Relaxed structures: I4/mmm Ca4As2O(001) on Fd-3m Si(110)

6 cells of Ca4As2O(001) on 6 of Si(110), with [1-10] along [1-1-2]; the film is strained by +3.8% and −2.1% in the plane and −0.1% along its normal. The learned potential PET-MAD placed the film on the substrate, for up to three pairs of terminations. DFT then relaxed up to 6 Å on each side of the interface, with the rest of the substrate held and the rest of the film rigid, and the same atoms of each slab alone.

The interface (36 As, 72 Ca, 12 H, 18 O and 144 Si atoms), relaxed in r2SCAN+rVV10:
282
Lattice="3.8403 5.431 0 -15.3612 10.862 0 0 0 60.48" pbc="T T F"
H 0.008 2.223 7.807
H -5.749 4.58 7.807
H -1.909 4.58 7.807
H 1.932 4.58 7.807
H -7.672 7.654 7.807
H -3.832 7.654 7.807
H 0.008 7.654 7.807
H -13.43 10.011 7.807
H -9.589 10.011 7.807
H -5.749 10.011 7.807
H -11.513 13.085 7.807
H -7.672 13.085 7.807
Si 0.008 1.355 9.023
Si -5.753 5.451 9.022
Si -1.913 5.451 9.022
Si 1.927 5.451 9.022
Si -7.672 6.786 9.023
Si -3.832 6.786 9.023
Si 0.008 6.786 9.023
Si -13.434 10.882 9.022
Si -9.593 10.882 9.022
Si -5.753 10.882 9.022
Si -11.513 12.217 9.023
Si -7.672 12.217 9.023
Si -3.834 2.723 10.923
Si 0.006 2.723 10.923
Si -5.754 4.077 10.922
Si -1.914 4.077 10.922
Si 1.927 4.077 10.922
Si -11.515 8.154 10.923
Si -7.675 8.154 10.923
Si -3.834 8.154 10.923
Si -13.434 9.508 10.922
Si -9.594 9.508 10.922
Si -5.754 9.508 10.922
Si -11.515 13.585 10.923
Si 0.004 1.359 12.835
Si -5.758 5.435 12.837
Si -1.918 5.435 12.837
Si 1.922 5.435 12.837
Si -7.677 6.79 12.835
Si -3.836 6.79 12.835
Si 0.004 6.79 12.835
Si -13.439 10.866 12.837
Si -9.598 10.866 12.837
Si -5.758 10.866 12.837
Si -11.517 12.221 12.835
Si -7.677 12.221 12.835
Si -3.84 2.716 14.75
Si 0 2.716 14.75
Si -5.76 4.073 14.75
Si -1.92 4.073 14.75
Si 1.92 4.073 14.75
Si -11.521 8.147 14.75
Si -7.681 8.146 14.75
Si -3.84 8.146 14.75
Si -13.441 9.504 14.75
Si -9.601 9.504 14.75
Si -5.76 9.504 14.75
Si -11.521 13.578 14.75
Si 0 1.358 16.67
Si -5.76 5.431 16.67
Si -1.92 5.431 16.67
Si 1.92 5.431 16.67
Si -7.681 6.789 16.67
Si -3.84 6.789 16.67
Si 0 6.789 16.67
Si -13.441 10.862 16.67
Si -9.601 10.862 16.67
Si -5.76 10.862 16.67
Si -11.521 12.22 16.67
Si -7.681 12.22 16.67
Si -3.84 2.715 18.59
Si 0 2.716 18.59
Si -5.76 4.073 18.59
Si -1.92 4.073 18.59
Si 1.92 4.073 18.59
Si -11.521 8.146 18.59
Si -7.681 8.146 18.59
Si -3.84 8.146 18.59
Si -13.441 9.504 18.59
Si -9.601 9.504 18.59
Si -5.76 9.504 18.59
Si -11.521 13.578 18.59
Si 0 1.358 20.51
Si -5.76 5.431 20.51
Si -1.92 5.431 20.51
Si 1.92 5.431 20.51
Si -7.681 6.789 20.51
Si -3.84 6.789 20.51
Si 0 6.789 20.51
Si -13.441 10.862 20.51
Si -9.601 10.862 20.51
Si -5.76 10.862 20.51
Si -11.521 12.22 20.51
Si -7.681 12.22 20.51
Si -3.84 2.715 22.43
Si 0 2.716 22.43
Si -5.76 4.073 22.43
Si -1.92 4.073 22.43
Si 1.92 4.073 22.43
Si -11.521 8.146 22.43
Si -7.681 8.146 22.43
Si -3.84 8.146 22.43
Si -13.441 9.504 22.43
Si -9.601 9.504 22.43
Si -5.76 9.504 22.43
Si -11.521 13.578 22.43
Si 0 1.358 24.351
Si -5.76 5.431 24.351
Si -1.92 5.431 24.351
Si 1.92 5.431 24.351
Si -7.681 6.789 24.351
Si -3.84 6.789 24.351
Si 0 6.789 24.351
Si -13.441 10.862 24.351
Si -9.601 10.862 24.351
Si -5.76 10.862 24.351
Si -11.521 12.22 24.351
Si -7.681 12.22 24.351
Si -0.004 2.741 26.233
Si -5.774 4.085 26.243
Si -0.034 8.133 26.238
Si -11.526 8.167 26.236
Si -9.593 9.491 26.238
Si -5.759 9.478 26.242
Si -11.515 13.618 26.228
Si -1.957 4.059 26.333
Si 1.922 4.096 26.328
Si -7.685 8.124 26.332
Si -13.426 9.538 26.322
Si -3.831 8.127 26.35
Si -0.006 1.383 28.117
Si -5.764 5.437 28.146
Si -0.07 6.729 28.095
Si -9.606 10.868 28.112
Si -5.789 10.859 28.126
Si -7.702 12.216 28.123
Si -11.47 12.296 28.142
Si 1.901 5.495 28.27
Si -7.7 6.752 28.299
Si -13.408 10.951 28.261
Si -1.967 5.362 28.357
Si -3.849 6.777 28.356
Si -5.793 9.288 29.806
Si -11.467 8.244 29.905
Si -11.496 13.833 29.877
Si 0.036 2.713 29.985
Si -5.656 4.102 30.003
Si -0.139 7.906 30.048
Si -9.594 9.672 30.088
Si -2.045 3.745 30.196
Si 1.882 4.108 30.224
Si -7.776 8.14 30.246
Si -13.326 9.624 30.243
Si -3.743 8.286 30.255
Ca -0.775 6.102 32.19
Ca -5.11 5.607 32.309
Ca -0.205 1.444 32.404
Ca -5.895 10.143 32.434
Ca -10.744 13.052 32.395
Ca -10.423 8.829 32.552
As -7.754 7.261 32.706
As -12.998 10.572 32.69
As -2.522 3.739 32.815
As 1.823 4.474 32.765
As -3.385 8.015 32.792
As -8.317 11.69 33.105
Ca -1.027 8.536 34.816
O -0.084 1.689 34.943
Ca -0.375 4.004 34.896
Ca -2.945 5.824 34.947
Ca 1.505 6.736 34.936
Ca -5.53 7.629 34.932
Ca -3.588 10.325 34.911
Ca -13.222 12.974 34.869
Ca -11.321 15.677 34.904
O -5.211 5.358 34.956
O -0.706 6.288 35.011
Ca -8.069 9.434 34.952
O -5.812 9.887 35.035
O -11.002 13.424 35.006
Ca -8.744 13.912 35.003
O -10.326 8.959 35.078
Ca -10.594 11.195 35.056
Ca -6.177 12.137 35.068
As -2.642 3.53 36.993
As 1.838 4.435 36.993
As -7.763 7.15 36.993
As -3.282 8.055 36.993
As -12.883 10.771 36.993
As -8.403 11.676 36.993
Ca -0.082 1.719 37.526
Ca -5.202 5.34 37.526
Ca -0.722 6.245 37.526
Ca -10.323 8.96 37.526
Ca -5.842 9.866 37.526
Ca -10.963 13.486 37.526
Ca -2.642 3.53 39.94
Ca 1.838 4.435 39.94
Ca -7.762 7.15 39.94
Ca -3.282 8.056 39.94
Ca -12.883 10.771 39.94
Ca -8.402 11.676 39.94
As -0.082 1.719 40.474
As -5.202 5.34 40.474
As -0.722 6.245 40.474
As -10.323 8.96 40.474
As -5.842 9.866 40.474
As -10.963 13.486 40.474
O -2.642 3.53 42.567
Ca -0.402 3.982 42.568
O 1.838 4.435 42.567
Ca -2.963 5.793 42.566
Ca 1.518 6.698 42.566
O -7.763 7.151 42.567
Ca -5.522 7.603 42.568
O -3.282 8.056 42.567
Ca -1.042 8.508 42.568
Ca -8.083 9.413 42.566
Ca -3.603 10.319 42.566
O -12.883 10.772 42.567
Ca -10.643 11.223 42.568
O -8.403 11.677 42.567
Ca -6.162 12.128 42.568
Ca -13.203 13.034 42.566
Ca -8.723 13.939 42.566
Ca -11.283 15.749 42.568
As -0.082 1.719 44.661
As -5.202 5.34 44.661
As -0.722 6.245 44.661
As -10.323 8.961 44.661
As -5.842 9.866 44.661
As -10.963 13.486 44.661
Ca -2.642 3.529 45.195
Ca 1.838 4.434 45.195
Ca -7.762 7.15 45.195
Ca -3.282 8.055 45.195
Ca -12.883 10.771 45.195
Ca -8.402 11.676 45.195
Ca -0.082 1.719 47.608
Ca -5.202 5.34 47.608
Ca -0.722 6.245 47.608
Ca -10.322 8.961 47.608
Ca -5.842 9.866 47.608
Ca -10.963 13.486 47.608
As -2.642 3.53 48.142
As 1.838 4.435 48.142
As -7.763 7.15 48.142
As -3.282 8.055 48.142
As -12.883 10.771 48.142
As -8.403 11.676 48.142
Ca -0.402 3.982 50.228
Ca -2.963 5.79 50.228
Ca 1.517 6.695 50.228
Ca -5.522 7.603 50.228
Ca -1.042 8.508 50.228
Ca -8.083 9.411 50.228
Ca -3.603 10.316 50.228
Ca -10.643 11.224 50.228
Ca -6.162 12.129 50.228
Ca -13.204 13.032 50.228
Ca -8.723 13.937 50.228
Ca -11.283 15.749 50.228
O -0.083 1.719 50.277
O -5.204 5.34 50.277
O -0.723 6.245 50.277
O -10.324 8.96 50.277
O -5.844 9.866 50.277
O -10.964 13.486 50.277
As -2.645 3.524 52.331
As 1.835 4.429 52.331
As -7.765 7.145 52.331
As -3.285 8.05 52.331
As -12.886 10.765 52.331
As -8.405 11.671 52.331
Ca -0.082 1.725 52.733
Ca -5.202 5.345 52.733
Ca -0.722 6.251 52.733
Ca -10.323 8.966 52.733
Ca -5.842 9.871 52.733
Ca -10.963 13.492 52.733

The strained slab of I4/mmm Ca4As2O(001) alone (36 As, 72 Ca and 18 O atoms), relaxed in r2SCAN+rVV10:
126
Lattice="3.8403 5.431 0 -15.3612 10.862 0 0 0 33.6" pbc="T T F"
Ca -0.106 1.733 6.63
Ca -5.22 5.358 6.628
Ca -0.723 6.291 6.629
Ca -10.36 8.961 6.628
Ca -5.853 9.897 6.628
Ca -10.963 13.538 6.63
As -2.67 3.536 7.031
As 1.817 4.449 7.033
As -7.787 7.158 7.03
As -3.3 8.07 7.034
As -12.912 10.774 7.034
As -8.418 11.698 7.032
O -0.1 1.736 9.077
Ca -0.425 3.998 9.13
O -5.219 5.357 9.079
Ca -2.98 5.81 9.131
O -0.74 6.263 9.08
Ca 1.5 6.709 9.14
Ca -5.543 7.62 9.133
Ca -1.06 8.526 9.142
O -10.342 8.976 9.073
Ca -8.1 9.434 9.124
O -5.859 9.884 9.077
Ca -3.619 10.331 9.135
Ca -10.664 11.24 9.123
Ca -6.174 12.149 9.14
Ca -13.222 13.052 9.129
O -10.981 13.503 9.079
Ca -8.74 13.947 9.146
Ca -11.3 15.767 9.143
As -2.66 3.547 11.232
As 1.82 4.452 11.232
As -7.78 7.168 11.232
As -3.3 8.073 11.232
As -12.901 10.788 11.232
As -8.42 11.694 11.232
Ca -0.1 1.736 11.766
Ca -5.22 5.357 11.766
Ca -0.74 6.262 11.766
Ca -10.34 8.978 11.766
Ca -5.86 9.883 11.766
Ca -10.98 13.504 11.766
Ca -2.66 3.547 14.18
Ca 1.821 4.452 14.18
Ca -7.78 7.168 14.18
Ca -3.3 8.073 14.18
Ca -12.9 10.788 14.18
Ca -8.42 11.694 14.18
As -0.1 1.737 14.713
As -5.22 5.357 14.713
As -0.74 6.262 14.713
As -10.34 8.978 14.713
As -5.86 9.883 14.713
As -10.98 13.504 14.713
O -2.66 3.548 16.806
Ca -0.419 3.999 16.808
O 1.82 4.453 16.806
Ca -2.98 5.81 16.806
Ca 1.5 6.715 16.806
O -7.78 7.168 16.806
Ca -5.54 7.62 16.808
O -3.3 8.073 16.806
Ca -1.06 8.525 16.808
Ca -8.101 9.431 16.806
Ca -3.62 10.336 16.806
O -12.901 10.789 16.806
Ca -10.66 11.241 16.808
O -8.42 11.694 16.806
Ca -6.18 12.146 16.808
Ca -13.221 13.052 16.806
Ca -8.741 13.957 16.806
Ca -11.3 15.766 16.808
As -0.1 1.737 18.901
As -5.22 5.357 18.901
As -0.74 6.263 18.901
As -10.34 8.978 18.901
As -5.86 9.883 18.901
As -10.98 13.504 18.901
Ca -2.66 3.547 19.434
Ca 1.821 4.452 19.434
Ca -7.78 7.167 19.434
Ca -3.3 8.073 19.434
Ca -12.9 10.788 19.434
Ca -8.42 11.693 19.434
Ca -0.099 1.737 21.848
Ca -5.22 5.357 21.848
Ca -0.74 6.263 21.848
Ca -10.34 8.978 21.848
Ca -5.86 9.883 21.848
Ca -10.98 13.504 21.848
As -2.66 3.547 22.382
As 1.82 4.452 22.382
As -7.78 7.168 22.382
As -3.3 8.073 22.382
As -12.901 10.788 22.382
As -8.42 11.693 22.382
O -0.101 1.736 24.516
Ca -0.419 4 24.467
O -5.221 5.357 24.516
Ca -2.981 5.808 24.468
O -0.741 6.262 24.516
Ca 1.5 6.713 24.468
Ca -5.54 7.62 24.467
Ca -1.06 8.525 24.467
O -10.342 8.978 24.516
Ca -8.101 9.428 24.468
O -5.862 9.883 24.516
Ca -3.621 10.334 24.468
Ca -10.66 11.241 24.467
Ca -6.18 12.146 24.467
Ca -13.222 13.049 24.468
O -10.982 13.504 24.516
Ca -8.741 13.954 24.468
Ca -11.3 15.767 24.467
As -2.663 3.542 26.57
As 1.818 4.447 26.57
As -7.783 7.162 26.57
As -3.303 8.067 26.57
As -12.903 10.783 26.57
As -8.423 11.688 26.57
Ca -0.1 1.742 26.972
Ca -5.22 5.363 26.972
Ca -0.74 6.268 26.972
Ca -10.341 8.983 26.972
Ca -5.86 9.889 26.972
Ca -10.98 13.509 26.972
